Relaxed structures from a DFT study of one Cu atom on free-standing monolayer 1H-WSe2 with two neighbouring empty Se columns

They can include metastable forms and reference structures, such as a clean host or a free molecule. Learned potentials proposed many of the starting structures, and made any amorphous part.

A slab (CuSe50W27, net moment 1 μB), relaxed in r2SCAN+rVV10:
78
Lattice="14.8463 8.5715 0 -14.8463 8.5715 0 0 0 17" pbc="T T F"
Se -2.199 15.835 6.739
Se 2.176 1.269 6.811
Se 0.752 4.137 6.806
Se -2.43 4.22 6.784
Se 4.07 4.218 6.799
Se -5.769 4.279 6.786
Se 7.427 4.293 6.787
Se -4.132 7.141 6.781
Se -0.829 7.125 6.787
Se 2.46 7.096 6.79
Se 5.788 7.134 6.791
Se -10.901 7.173 6.804
Se -7.481 7.152 6.787
Se 9.18 7.181 6.801
Se -9.166 9.992 6.796
Se -5.789 10.015 6.787
Se -2.46 10.027 6.778
Se 0.829 10.003 6.78
Se 4.116 10.007 6.785
Se 7.465 10.002 6.786
Se 10.889 10.015 6.791
Se -4.062 12.907 6.786
Se 5.74 12.87 6.788
Se -0.746 12.962 6.776
Se 2.396 12.951 6.787
W -2.262 2.336 8.447
W -7.443 5.24 8.443
W -4.113 5.225 8.441
W 5.754 5.214 8.445
W -9.161 8.094 8.449
W -5.798 8.096 8.44
W -2.477 8.105 8.442
W 0.819 8.086 8.444
W 4.117 8.084 8.444
W 7.471 8.097 8.444
W 10.908 8.131 8.444
W 9.136 10.944 8.443
W -7.463 10.953 8.442
W -4.108 10.983 8.439
W -0.8 10.992 8.437
W 2.454 10.984 8.441
W 5.781 10.953 8.443
W -5.731 13.829 8.44
W 4.061 13.839 8.446
W -2.381 13.906 8.433
W 0.801 14.056 8.435
W -0.51 16.493 8.407
W 0.534 2.249 8.487
W 3.989 2.307 8.455
W -0.827 5.205 8.457
W 2.428 5.172 8.454
W -12.668 7.949 8.465
Se -2.45 4.228 10.104
Se 0.764 4.17 10.121
Se 4.08 4.226 10.1
Se -5.771 4.281 10.098
Se 7.432 4.294 10.096
Se -4.134 7.143 10.1
Se -0.832 7.138 10.109
Se 2.462 7.106 10.103
Se 5.789 7.135 10.096
Se -10.885 7.158 10.11
Se -7.474 7.151 10.101
Se 9.18 7.175 10.085
Se -12.614 9.857 10.129
Se -9.152 9.995 10.098
Se -5.786 10.016 10.092
Se -2.459 10.031 10.099
Se 0.827 10.008 10.101
Se 4.114 10.01 10.099
Se 7.462 10.001 10.101
Se 10.88 10.009 10.103
Se -4.059 12.909 10.089
Se 2.39 12.949 10.094
Se 5.742 12.868 10.099
Se -0.747 12.96 10.091
Se -2.174 15.829 10.144
Cu -0.944 1.068 10.261
